Relaxed surfaces of Ag2SnZnS4 (I-4)

Miller indices refer to the conventional cell with roughly a = 5.8 Å, c = 10.8 Å. A slab's termination, or an adsorbate's site, needn't be the most stable one. Unless it was free, the lattice is the bulk crystal's, which may come from another functional.

A (001) slab with Ag3S4Sn beyond the crystal's formula (Ag5S8Sn2Zn), relaxed in r2SCAN+rVV10:
16
Lattice="5.7935 0 0 0 5.7935 0 0 0 25.1834" pbc="T T F"
Ag 0 2.897 8.356
S 4.233 1.133 8.489
S 1.56 4.661 8.489
Ag 2.897 2.897 9.718
Sn 0 0 9.908
S 1.343 1.503 11.312
S 4.45 4.29 11.312
Ag 2.897 0 12.592
Zn 0 2.897 12.592
S 4.4 1.553 13.871
S 1.393 4.24 13.871
Sn 2.897 2.897 15.275
Ag 0 0 15.465
S 1.764 1.337 16.695
S 4.03 4.457 16.695
Ag 0 2.897 16.827

A (001) slab with AgS4Sn beyond the crystal's formula (Ag5S12Sn3Zn2), relaxed in r2SCAN+rVV10:
22
Lattice="5.7935 0 0 0 5.7935 0 0 0 27.9639" pbc="T T F"
S 3.612 0.742 7.219
S 2.182 5.052 7.219
Sn 0 0 8.501
Ag 2.897 2.897 8.666
S 1.245 1.528 9.979
S 4.548 4.266 9.979
Ag 2.897 0 11.152
Zn 0 2.897 11.358
S 4.348 1.56 12.587
S 1.446 4.234 12.587
Ag 0 0 13.982
Sn 2.897 2.897 13.982
S 1.56 1.446 15.376
S 4.234 4.348 15.376
Zn 2.897 0 16.605
Ag 0 2.897 16.812
S 4.266 1.245 17.985
S 1.528 4.548 17.985
Ag 2.897 2.897 19.298
Sn 0 0 19.463
S 0.742 2.182 20.745
S 5.052 3.612 20.745
